Relaxed surfaces of Cu2Al2SeS3 (C2)

Miller indices refer to the conventional cell with roughly a = 11.8 Å, b = 5.3 Å, c = 5.3 Å, beta = 116.9°. A slab's termination, or an adsorbate's site, needn't be the most stable one. Unless it was free, the lattice is the bulk crystal's, which may come from another functional.

A (001) slab (6 Al, 6 Cu, 9 S and 3 Se atoms), relaxed in r2SCAN+rVV10 with the first 8 atoms held:
24
Lattice="5.326 0 0 2.663 5.8703 0 0 0 27.8354" pbc="T T F"
S 4.02 0.085 11.84
Al 2.711 1.816 12.421
S 3.964 3.59 12.979
Al 2.711 5.363 13.536
S 1.357 1.223 14.118
Cu 5.269 2.917 14.732
Se 6.67 4.786 15.364
Cu 2.606 0.785 15.996
S 6.674 3.584 7.052
S 4.024 1.254 7.997
Al 5.768 5.148 8.232
Al 2.697 2.927 8.663
S 3.929 4.73 9.41
Cu 5.119 0.57 9.865
Se 1.341 2.358 10.564
Cu 5.285 4.246 11.18
S 4.038 2.453 16.622
Al 2.725 4.188 17.198
S 1.289 0.145 17.758
Al 5.271 1.861 18.468
S 6.585 3.712 18.877
Cu 5.63 5.822 19.195
Cu 2.745 2.542 19.879
Se 4.398 1.216 20.567

A (101) slab (12 Al, 12 Cu, 18 S and 6 Se atoms), relaxed in r2SCAN+rVV10:
48
Lattice="5.326 0 0 0 14.9168 0 0 0 23.6086" pbc="T T F"
S 4.058 9.474 6.704
Se 4.09 13.201 6.792
S 3.902 5.762 6.856
S 4.003 2.121 7.155
Al 3.155 7.747 7.569
Cu 3.004 11.246 7.582
Cu 3.011 0.156 7.651
Al 3.094 3.982 7.893
Cu 5.06 5.678 8.838
Cu 4.913 9.576 8.794
Al 5.215 13.169 8.806
Al 0.008 1.904 8.949
S 1.267 0.082 9.019
S 1.179 3.894 9.002
Se 1.255 7.634 8.966
S 1.233 11.303 8.962
Al 2.63 11.378 10.732
Cu 2.567 3.972 10.81
S 3.996 13.165 10.781
Cu 2.556 0.02 10.9
Se 3.959 2.016 10.892
S 3.923 5.831 10.852
Al 2.597 7.676 10.93
S 3.927 9.487 10.867
S 1.264 3.914 12.741
Al 5.26 5.725 12.678
Se 1.296 11.386 12.716
Cu 5.219 13.381 12.709
S 1.333 0.236 12.828
S 1.26 7.571 12.757
Cu 5.23 9.429 12.799
Al 5.293 2.023 12.876
S 3.896 2.098 14.647
Se 3.918 5.767 14.643
S 3.842 9.508 14.607
S 3.93 13.319 14.589
Al 2.671 11.498 14.659
Al 2.552 0.233 14.802
Cu 2.25 3.826 14.815
Cu 2.397 7.724 14.771
Al 0.431 9.419 15.716
Cu 0.341 2.155 16.026
Al 0.492 5.654 16.04
Cu 0.348 13.246 15.958
S 1.34 11.281 16.454
Se 1.427 0.2 16.816
S 1.239 7.64 16.753
S 1.395 3.927 16.905

A (110) slab (6 Al, 6 Cu, 9 S and 3 Se atoms), relaxed in r2SCAN+rVV10 with the first 8 atoms held:
24
Lattice="5.3366 0 0 -2.6324 5.8841 0 0 0 27.766" pbc="T T F"
Se 2.704 2.865 11.819
Al 1.33 1.056 12.434
S -0.007 5.201 13.019
Al -1.258 3.437 13.643
S 0.036 1.679 14.156
Cu 1.475 5.736 14.691
S 2.783 3.992 15.392
Cu 1.301 2.326 15.947
Se 2.72 5.304 6.957
S 2.699 1.693 8.119
Al 1.754 3.668 8.217
Al 1.35 0.033 8.778
S -0.037 4.094 9.45
Cu 4.041 2.233 9.881
S 0.074 0.535 10.615
Cu 1.306 4.747 11.163
Se 2.727 0.469 16.583
Al -1.306 4.55 17.2
S -0.011 2.78 17.778
Al 4.011 1.055 18.529
S 2.651 5.065 18.941
Cu 1.69 2.945 19.199
Cu 1.49 0.353 19.861
S 3.047 1.677 20.428

A (20-1) slab (6 Al, 6 Cu, 9 S and 3 Se atoms), relaxed in r2SCAN+rVV10 with the first 8 atoms held:
24
Lattice="5.326 0 0 2.663 5.9028 0 0 0 27.6191" pbc="T T F"
Cu 5.269 3.035 11.814
S 3.964 1.222 12.303
Cu 2.606 5.312 12.792
S 6.683 3.536 13.544
Al 2.711 1.817 14.065
Se 1.344 0 14.675
Al 5.374 4.086 15.285
S 4.02 2.366 15.805
S 3.648 3.647 7.205
Cu 5.248 4.89 7.814
Cu 4.917 2.265 8.374
S 4.093 0.152 8.791
Al 2.807 4.248 9.174
Se 1.359 2.467 9.909
Al 2.695 0.599 10.538
S 3.994 4.785 11.063
Cu 5.25 0.58 16.603
S 6.63 4.645 17.073
Cu 2.767 2.937 17.653
S 1.453 1.123 18.195
Al 5.368 5.211 18.895
Al 4.965 1.495 19.404
Se 3.915 3.535 19.692
S 6.693 5.826 20.542

A (001) slab (10 Al, 10 Cu, 15 S and 5 Se atoms), relaxed in r2SCAN+rVV10 with the first 16 atoms held:
40
Lattice="5.326 0 0 2.663 5.8703 0 0 0 37.3753" pbc="T T F"
S 1.357 1.223 14.118
Cu 5.269 2.917 14.732
Se 6.67 4.786 15.364
Cu 2.606 0.785 15.996
S 4.02 2.479 16.61
Al 2.711 4.209 17.191
S 1.301 0.112 17.749
Al 5.374 1.886 18.306
S 6.683 3.617 18.887
Cu 5.269 5.31 19.502
Se 4.007 1.309 20.134
Cu 2.606 3.178 20.765
S 4.02 4.872 21.38
Al 5.374 0.732 21.961
S 1.301 2.506 22.519
Al 5.374 4.279 23.076
S 6.671 3.566 7.017
S 4.024 1.236 7.955
Al 5.769 5.13 8.198
Al 2.698 2.908 8.624
S 3.925 4.714 9.37
Cu 5.114 0.553 9.826
Se 1.339 2.339 10.526
Cu 5.287 4.231 11.134
S 4.015 0.066 11.796
Al 2.699 1.809 12.389
S 3.997 3.573 12.946
Al 2.721 5.348 13.511
S 4.016 0.151 23.685
Cu 2.581 1.829 24.295
Se 3.986 3.708 24.911
Cu 2.58 5.571 25.578
S 1.352 1.373 26.179
Al 5.359 3.106 26.748
S 6.586 4.929 27.322
Al 2.583 0.781 28.027
S 3.898 2.629 28.432
Cu 2.944 4.74 28.752
Cu 5.384 1.46 29.434
Se 1.709 0.132 30.125
